Relaxed structures from a DFT study of the 180° domain wall on (10-10) in wurtzite Al0.917La0.083N

They can include metastable forms and reference structures, such as a clean host or a free molecule. Learned potentials proposed many of the starting structures, and made any amorphous part.

The alloy with the wall at one place (Al99La9N108), relaxed in r2SCAN+rVV10:
216
Lattice="10.1816 0 0 0 9.5223 0 0.1549 1.6014 24.7589" pbc="T T T"
N 2.739 8.6 0.926
N 7.68 8.635 0.881
La 10.114 8.659 0.915
N 2.845 2.335 0.991
Al 4.764 2.333 0.957
N 7.955 2.287 1.011
Al 9.902 2.349 1.032
Al 4.877 5.419 0.983
Al 9.877 5.404 0.986
N 7.955 5.457 0.976
Al 4.794 8.63 0.957
N 2.988 5.46 1.153
N 5.357 0.75 1.743
Al 7.246 0.705 1.789
N 5.451 3.85 1.848
Al 7.333 3.871 1.839
N 5.377 7.016 1.797
Al 7.281 7.048 1.815
Al 2.361 0.722 1.864
N 0.316 3.889 1.892
Al 2.253 3.93 1.874
N 0.472 6.741 2.028
Al 2.343 6.971 1.967
N 0.503 1.032 2.121
N 3.051 0.368 3.565
Al 4.903 0.656 3.555
N 7.874 0.717 3.607
N 2.977 4.099 3.598
Al 4.821 7.019 3.599
N 7.994 7.007 3.622
Al 9.741 0.78 3.728
Al 4.847 3.917 3.662
N 7.858 3.913 3.651
Al 9.758 3.915 3.708
Al 9.884 6.953 3.724
N 2.896 7.063 3.78
N 5.619 8.59 4.187
Al 2.107 8.579 4.531
Al 7.435 8.613 4.485
N 0.188 8.655 4.536
La 2.192 2.228 4.593
N 5.33 2.269 4.599
Al 7.35 2.309 4.575
Al 2.251 5.496 4.586
N 5.414 5.489 4.593
Al 7.32 5.477 4.558
N 10.052 2.341 4.688
N 0.316 5.42 4.661
N 7.957 5.43 6.348
La 4.722 8.673 6.295
N 7.849 2.35 6.42
Al 4.76 5.414 6.416
N 2.832 5.465 6.403
N 2.372 8.683 6.41
N 7.881 8.653 6.426
Al 9.726 2.341 6.528
Al 4.811 2.374 6.521
Al 9.848 5.435 6.457
Al 9.895 8.659 6.466
N 2.95 2.3 6.783
Al 7.326 6.953 7.244
Al 7.312 0.806 7.3
N 0.288 3.884 7.345
N 5.392 3.928 7.325
Al 7.297 3.919 7.292
Al 2.123 7.021 7.256
Al 2.145 0.741 7.412
N 0.206 0.768 7.39
N 5.441 0.932 7.434
Al 2.245 3.924 7.363
N 5.419 6.829 7.371
N 0.207 7.019 7.353
N 7.389 0.98 9.141
N 7.382 6.764 9.077
N 2.428 7.021 9.123
Al 0.424 3.909 9.247
Al 5.505 3.904 9.228
N 7.442 3.89 9.188
N 2.335 3.973 9.209
Al 5.49 6.933 9.216
Al 0.5 7.03 9.245
Al 0.466 0.749 9.3
N 2.402 0.725 9.295
Al 5.488 0.828 9.269
Al 2.955 2.414 10.031
Al 8.086 2.39 10.05
N 9.977 2.327 10.095
N 4.863 5.434 10.148
Al 8.08 5.391 10.054
Al 2.967 5.484 10.103
N 10.002 5.484 10.133
N 0.117 8.637 10.115
Al 2.977 8.576 10.051
N 5.012 8.636 10.125
N 4.864 2.362 10.159
La 8.005 8.617 10.159
N 2.199 2.643 11.737
N 2.329 8.362 11.805
N 7.55 2.348 11.878
Al 0.357 2.398 11.911
Al 5.637 2.358 11.91
N 2.349 5.492 11.923
Al 5.522 5.459 11.926
N 7.451 5.458 11.852
Al 0.44 5.474 11.953
Al 0.478 8.573 11.965
Al 5.585 8.62 12.064
N 7.444 8.613 12.438
N 4.912 3.878 12.83
Al 8.067 3.922 12.822
Al 2.958 3.969 12.802
Al 2.992 6.985 12.821
N 4.883 7.026 12.819
La 2.954 10.314 12.803
N 5.247 10.298 12.819
N 9.965 3.933 12.867
Al 8.055 6.916 12.903
N 9.992 7.031 12.893
Al 8.06 10.335 12.925
N 10.104 10.251 12.872
N 2.349 3.885 14.637
Al 5.532 3.87 14.638
N 7.452 3.899 14.602
N 7.277 6.663 14.556
Al 5.429 6.95 14.629
N 7.443 1.027 14.663
Al 0.425 3.9 14.661
Al 0.546 7.031 14.677
N 2.459 7.038 14.668
Al 5.587 10.344 14.665
Al 0.479 10.273 14.774
N 2.33 10.281 15.011
N 4.87 5.383 15.548
N 4.984 8.681 15.487
N 4.878 2.334 15.572
N 10.006 2.348 15.622
Al 2.989 2.367 15.644
Al 8.075 2.461 15.578
Al 2.976 5.437 15.59
Al 8.05 5.361 15.589
N 9.993 5.482 15.571
La 8 8.524 15.577
N 0.155 8.615 15.607
Al 2.989 8.642 15.638
N 7.314 2.613 17.275
Al 5.513 5.45 17.326
Al 0.554 2.355 17.398
N 2.459 2.396 17.434
Al 5.454 2.395 17.4
N 2.305 5.438 17.385
Al 0.418 5.457 17.378
N 7.475 5.497 17.431
Al 5.334 8.608 17.377
Al 0.65 8.659 17.414
N 2.519 8.648 17.473
N 7.137 8.329 17.739
N 4.696 6.974 17.985
Al 3 3.935 18.335
N 9.982 3.891 18.305
Al 8.045 3.957 18.336
Al 2.894 7.003 18.294
N 10.097 7.079 18.27
N 0.207 10.258 18.282
Al 2.987 10.303 18.322
N 4.91 3.952 18.38
Al 8.182 6.965 18.406
N 4.964 10.272 18.38
La 8.034 10.282 18.441
Al 0.451 3.879 20.102
N 2.356 3.854 20.096
Al 0.404 7.044 20.145
La 5.561 7.126 20.098
Al 0.563 10.29 20.133
N 2.441 10.341 20.125
Al 5.513 3.862 20.218
N 7.466 3.872 20.186
N 2.419 7.057 20.205
N 7.9 7.013 20.261
Al 5.426 10.307 20.337
N 7.306 10.219 20.605
N 10.069 8.694 20.942
N 10.002 2.329 20.988
Al 2.896 8.793 21.048
Al 2.995 2.353 21.088
N 4.889 2.36 21.146
Al 2.934 5.348 21.059
Al 8.211 5.403 21.124
N 10.09 5.415 21.06
Al 8.061 2.325 21.207
Al 8.189 8.645 21.184
N 4.829 5.265 21.275
N 4.739 8.877 21.343
N 2.168 9.028 22.743
Al 0.461 2.329 22.802
N 2.237 5.145 22.773
Al 0.355 8.738 22.765
N 2.386 2.322 22.919
Al 0.411 5.374 22.893
N 7.591 5.417 22.933
N 7.533 8.609 22.948
Al 5.537 2.343 22.955
N 7.426 2.381 22.988
Al 5.666 5.402 22.979
Al 5.644 8.696 23.006
N 9.839 10.301 23.423
La 2.939 7.104 23.651
Al 3.041 10.313 23.744
Al 7.998 10.268 23.747
Al 3.02 3.838 23.808
N 10.055 3.821 23.848
N 4.958 3.897 23.846
Al 8.071 7.039 23.837
N 10.135 7.077 23.77
N 4.971 10.261 23.837
Al 8.146 3.864 23.876
N 5.348 7.035 23.879

The alloy with the wall at one place (Al99La9N108), relaxed in r2SCAN+rVV10:
216
Lattice="10.1816 0 0 0 9.5223 0 0.1549 1.6014 24.7589" pbc="T T T"
N 2.767 8.597 0.938
N 7.71 8.632 0.883
La 10.147 8.652 0.908
N 2.875 2.331 1.001
Al 4.792 2.327 0.969
N 7.976 2.285 1.009
Al 9.925 2.346 1.026
Al 4.905 5.419 0.999
Al 9.902 5.4 0.984
N 7.978 5.455 0.977
Al 4.818 8.627 0.967
N 3.019 5.454 1.171
N 5.389 0.743 1.761
Al 7.278 0.702 1.791
Al 7.361 3.869 1.84
N 5.409 7.019 1.818
Al 7.314 7.047 1.82
Al 2.386 0.722 1.875
N 5.48 3.846 1.863
N 0.346 3.886 1.883
Al 2.285 3.922 1.89
N 0.502 6.735 2.026
Al 2.373 6.967 1.979
N 0.526 1.028 2.107
N 3.083 0.371 3.571
Al 4.934 0.647 3.575
N 7.912 0.71 3.608
N 7.898 3.913 3.646
N 3.014 4.087 3.615
Al 4.853 7.021 3.621
N 8.032 7.011 3.625
Al 9.784 0.778 3.719
Al 4.883 3.913 3.68
Al 9.802 3.913 3.694
Al 9.927 6.952 3.722
N 2.933 7.057 3.789
N 5.64 8.588 4.244
Al 7.469 8.611 4.496
N 0.245 8.654 4.527
La 2.25 2.218 4.639
N 5.374 2.259 4.619
Al 7.389 2.309 4.569
Al 2.305 5.492 4.607
N 5.459 5.491 4.612
Al 7.366 5.475 4.56
Al 2.17 8.575 4.557
N 10.102 2.344 4.671
N 0.364 5.412 4.655
N 8.004 5.42 6.338
N 7.886 2.363 6.4
Al 4.84 5.419 6.438
Al 9.9 5.425 6.436
N 2.889 5.467 6.423
N 2.451 8.68 6.435
La 4.815 8.661 6.375
N 7.929 8.652 6.419
Al 9.944 8.658 6.426
Al 4.904 2.351 6.545
Al 9.766 2.35 6.496
N 3.026 2.278 6.814
N 0.271 0.772 7.341
Al 7.429 0.816 7.332
Al 7.349 3.921 7.321
Al 7.441 6.942 7.291
N 0.263 7.022 7.321
Al 2.142 7.019 7.3
N 0.346 3.878 7.381
Al 2.292 3.917 7.409
N 5.454 3.923 7.36
Al 2.158 0.735 7.459
N 5.555 6.797 7.487
N 5.575 0.936 7.553
N 8.14 1 9.04
N 8.106 6.789 9.019
N 7.983 3.908 9.127
N 2.786 7.013 9.073
Al 4.714 0.796 9.214
Al 9.975 0.799 9.194
Al 4.814 3.915 9.155
Al 9.904 3.901 9.203
N 2.896 3.98 9.161
Al 4.719 6.969 9.164
Al 9.95 6.984 9.159
N 2.767 0.726 9.268
Al 2.27 2.435 10.037
Al 7.364 2.386 9.996
Al 7.351 5.417 10.022
Al 2.228 8.562 10.031
N 5.092 8.634 9.979
N 5.448 2.344 10.053
N 0.361 5.457 10.12
Al 2.26 5.481 10.095
N 5.41 5.461 10.109
N 0.216 8.646 10.142
La 7.41 8.655 10.107
N 0.365 2.346 10.152
N 3.031 2.689 11.71
N 2.882 8.324 11.741
N 7.917 2.326 11.831
Al 4.878 2.439 11.829
N 7.983 5.489 11.832
Al 4.725 8.54 11.817
Al 4.775 5.448 11.901
N 2.871 5.476 11.906
Al 9.895 5.487 11.923
Al 9.827 2.311 11.956
Al 9.867 8.643 12.124
N 7.994 8.631 12.422
N 5.365 7.04 12.716
N 5.246 10.24 12.679
N 0.279 3.893 12.802
N 5.476 3.927 12.78
Al 7.384 3.926 12.751
Al 2.234 3.972 12.768
Al 7.274 6.937 12.815
Al 2.275 6.973 12.787
La 2.478 10.297 12.757
Al 7.282 10.348 12.812
N 0.349 7.025 12.863
N 0.093 10.286 12.973
N 7.208 1.095 14.609
N 7.503 3.934 14.627
N 7.231 6.706 14.619
Al 5.363 6.973 14.642
Al 0.373 3.883 14.709
N 2.3 3.882 14.687
Al 5.555 3.881 14.671
N 2.477 7.034 14.7
Al 5.37 10.346 14.654
Al 0.557 7.019 14.758
Al 0.475 10.276 14.853
N 2.358 10.283 15.048
La 8.003 8.631 15.425
Al 8.018 2.448 15.546
N 4.852 5.383 15.538
N 4.92 8.68 15.482
N 4.825 2.374 15.578
Al 2.971 5.424 15.591
Al 8.054 5.404 15.594
N 9.982 5.482 15.592
N 0.156 8.608 15.648
N 9.95 2.318 15.659
Al 2.961 2.389 15.662
Al 2.971 8.634 15.662
N 7.294 2.603 17.263
Al 5.515 5.449 17.321
Al 0.537 2.348 17.432
Al 5.44 2.392 17.401
Al 0.421 5.447 17.402
N 2.308 5.434 17.396
N 7.468 5.488 17.437
Al 5.36 8.603 17.353
N 2.44 2.392 17.457
Al 0.637 8.643 17.453
N 2.504 8.639 17.497
N 7.178 8.336 17.631
N 4.708 6.98 17.976
Al 2.996 3.932 18.347
Al 8.035 3.948 18.329
N 9.976 3.885 18.319
Al 2.903 6.999 18.3
N 10.101 7.062 18.289
N 0.199 10.249 18.306
Al 2.984 10.293 18.33
N 4.906 3.952 18.384
Al 8.181 6.975 18.37
N 4.968 10.26 18.374
La 8.026 10.272 18.423
Al 0.454 3.876 20.113
N 2.36 3.851 20.11
La 5.558 7.115 20.099
Al 0.566 10.284 20.148
N 2.447 10.335 20.137
Al 5.52 3.857 20.221
N 7.469 3.867 20.185
Al 0.414 7.036 20.153
N 2.433 7.05 20.215
N 7.897 7.02 20.238
Al 5.434 10.301 20.338
N 7.315 10.214 20.599
N 10.01 2.327 20.997
N 10.08 8.683 20.951
Al 3.003 2.348 21.096
N 4.898 2.354 21.149
Al 2.944 5.343 21.071
Al 8.215 5.408 21.113
N 10.095 5.415 21.067
Al 2.907 8.787 21.059
Al 8.069 2.32 21.204
Al 8.198 8.64 21.179
N 4.839 5.259 21.285
N 4.753 8.871 21.348
Al 0.475 2.326 22.806
N 2.252 5.141 22.786
Al 0.37 8.731 22.77
N 2.186 9.021 22.758
N 2.402 2.317 22.931
Al 0.424 5.372 22.896
N 7.606 5.417 22.929
N 7.549 8.605 22.947
Al 5.554 2.338 22.959
N 7.442 2.376 22.987
Al 5.682 5.4 22.987
Al 5.661 8.691 23.01
N 9.855 10.297 23.422
La 2.955 7.098 23.67
Al 8.017 10.264 23.748
Al 3.04 3.834 23.819
N 10.069 3.818 23.847
Al 8.089 7.037 23.838
N 10.152 7.074 23.773
Al 3.062 10.308 23.754
N 4.992 10.257 23.846
N 4.981 3.892 23.855
Al 8.162 3.861 23.872
N 5.366 7.033 23.891

The alloy with the wall at one place (Al99La9N108), relaxed in r2SCAN+rVV10:
216
Lattice="10.1816 0 0 0 9.5223 0 0.1549 1.6014 24.7589" pbc="T T T"
N 2.754 8.598 0.937
N 7.702 8.634 0.887
La 10.142 8.652 0.891
N 2.86 2.333 0.998
Al 4.776 2.329 0.968
N 7.967 2.286 1.017
Al 9.913 2.346 1.024
Al 4.889 5.42 1
Al 9.888 5.402 0.98
N 7.965 5.456 0.98
Al 4.802 8.63 0.968
N 3.006 5.455 1.172
N 5.379 0.745 1.761
Al 7.269 0.702 1.796
Al 7.35 3.87 1.843
N 5.398 7.02 1.818
Al 7.305 7.05 1.822
Al 2.373 0.725 1.875
N 5.468 3.847 1.865
N 0.337 3.888 1.876
Al 2.275 3.922 1.893
N 0.49 6.738 2.017
Al 2.362 6.968 1.98
N 0.513 1.024 2.097
N 3.077 0.376 3.569
Al 4.928 0.649 3.577
N 7.909 0.711 3.61
N 7.894 3.915 3.645
N 3.009 4.085 3.618
Al 4.848 7.022 3.624
N 8.028 7.013 3.625
Al 9.782 0.777 3.712
Al 4.878 3.914 3.687
Al 9.799 3.915 3.687
Al 9.925 6.956 3.716
N 2.929 7.056 3.787
N 5.636 8.59 4.246
Al 7.467 8.613 4.497
N 0.248 8.655 4.522
N 5.374 2.259 4.629
Al 7.387 2.31 4.567
N 0.366 5.415 4.645
Al 2.307 5.492 4.611
N 5.457 5.494 4.622
Al 7.365 5.477 4.56
Al 2.174 8.577 4.558
La 2.251 2.218 4.653
N 10.102 2.346 4.659
N 8.011 5.42 6.334
N 7.89 2.367 6.395
Al 9.91 5.428 6.425
N 2.9 5.47 6.429
N 2.469 8.682 6.434
La 4.831 8.666 6.385
N 7.933 8.654 6.422
Al 9.95 8.659 6.418
Al 9.772 2.353 6.483
Al 4.848 5.423 6.455
Al 4.915 2.351 6.563
N 3.04 2.279 6.822
N 0.284 0.776 7.321
Al 7.443 0.825 7.334
Al 7.358 3.922 7.323
Al 7.455 6.938 7.293
N 0.28 7.024 7.304
Al 2.157 7.024 7.304
N 0.361 3.88 7.36
Al 2.309 3.919 7.418
N 5.463 3.926 7.378
Al 2.171 0.734 7.46
N 5.568 6.805 7.511
N 5.589 0.935 7.579
N 8.165 1.019 9.035
N 8.135 6.778 9.012
N 7.993 3.906 9.119
N 2.806 7.018 9.083
Al 9.974 6.986 9.14
Al 4.716 0.799 9.239
Al 9.996 0.802 9.173
Al 4.832 3.915 9.183
Al 9.916 3.905 9.171
N 2.918 3.979 9.172
Al 4.729 6.976 9.192
N 2.779 0.727 9.264
Al 2.297 2.432 10.046
Al 7.366 2.388 10.003
Al 7.374 5.415 10.023
N 5.076 8.639 10.039
N 5.453 2.337 10.085
N 0.387 2.361 10.112
N 0.385 5.451 10.09
Al 2.284 5.483 10.099
N 5.434 5.473 10.132
N 0.256 8.643 10.099
Al 2.287 8.568 10.055
La 7.389 8.66 10.051
N 3.054 2.643 11.732
N 7.894 2.343 11.833
N 7.994 5.463 11.82
N 2.928 8.363 11.796
Al 4.908 2.4 11.882
Al 9.804 2.351 11.869
N 2.906 5.492 11.905
Al 4.826 5.469 11.928
Al 9.918 5.469 11.877
Al 4.781 8.569 11.91
Al 9.85 8.624 11.998
N 7.985 8.616 12.321
N 0.338 3.885 12.795
N 5.484 3.929 12.831
Al 7.382 3.921 12.785
Al 2.282 3.973 12.774
N 0.383 7.036 12.783
Al 2.279 6.985 12.806
N 5.446 7.033 12.844
N 5.343 10.245 12.808
La 2.303 10.307 12.79
N 10.19 10.29 12.794
Al 7.369 6.938 12.853
Al 7.377 10.321 12.88
N 8.144 6.675 14.512
N 7.993 1.038 14.626
N 2.899 3.9 14.604
Al 4.806 3.902 14.601
N 8.008 3.886 14.585
Al 9.916 3.878 14.623
Al 10.006 6.948 14.577
Al 9.867 10.367 14.641
N 2.855 7.038 14.651
Al 4.782 7.039 14.663
Al 4.822 10.246 14.712
N 2.975 10.25 14.989
N 0.415 2.341 15.513
N 5.344 2.344 15.501
Al 7.262 2.462 15.487
N 0.373 5.424 15.5
Al 2.277 5.444 15.532
N 5.452 5.441 15.477
Al 7.387 5.355 15.524
N 5.258 8.636 15.532
N 0.266 8.655 15.49
Al 2.356 2.357 15.587
La 7.652 8.538 15.646
Al 2.349 8.626 15.591
N 7.268 2.626 17.32
Al 0.521 2.352 17.42
Al 5.391 2.398 17.423
Al 0.389 5.442 17.395
N 2.279 5.426 17.44
Al 5.469 5.467 17.36
Al 5.25 8.604 17.403
Al 0.513 8.658 17.433
N 2.441 2.381 17.451
N 7.442 5.515 17.46
N 2.382 8.639 17.469
N 7.05 8.32 17.899
N 4.618 6.973 17.982
Al 2.973 3.928 18.337
N 9.947 3.883 18.293
Al 8.022 3.967 18.327
Al 2.83 7.005 18.29
N 10.031 7.066 18.259
N 0.117 10.267 18.277
Al 2.944 10.288 18.302
N 4.869 3.959 18.379
Al 8.136 6.956 18.447
N 4.901 10.27 18.381
La 7.954 10.301 18.465
N 2.331 3.848 20.102
Al 0.429 3.874 20.102
La 5.538 7.139 20.088
Al 0.522 10.286 20.13
N 2.4 10.331 20.114
Al 5.492 3.865 20.224
N 7.444 3.866 20.188
Al 0.37 7.037 20.151
N 2.378 7.057 20.208
N 7.877 6.997 20.303
Al 5.387 10.303 20.354
N 7.268 10.218 20.637
N 10.042 8.689 20.937
N 9.978 2.327 20.984
Al 2.966 2.345 21.086
N 4.862 2.362 21.149
Al 2.916 5.347 21.06
Al 8.188 5.388 21.142
N 10.071 5.405 21.059
Al 2.86 8.787 21.052
Al 8.038 2.324 21.218
Al 8.162 8.639 21.197
N 4.814 5.27 21.276
N 4.706 8.872 21.355
Al 0.449 2.326 22.798
N 2.232 5.144 22.78
Al 0.34 8.733 22.76
N 2.153 9.026 22.756
N 2.375 2.317 22.925
Al 0.405 5.37 22.891
N 7.58 5.41 22.949
Al 5.528 2.342 22.959
N 7.415 2.382 22.998
Al 5.655 5.403 22.984
N 7.52 8.605 22.963
Al 5.632 8.691 23.013
N 9.822 10.299 23.408
La 2.928 7.102 23.671
Al 3.041 10.31 23.75
Al 3.018 3.836 23.815
N 10.049 3.818 23.842
Al 8.066 7.035 23.843
N 10.128 7.074 23.764
N 4.97 10.261 23.845
Al 7.989 10.267 23.754
N 4.956 3.895 23.852
Al 8.14 3.861 23.885
N 5.338 7.033 23.891
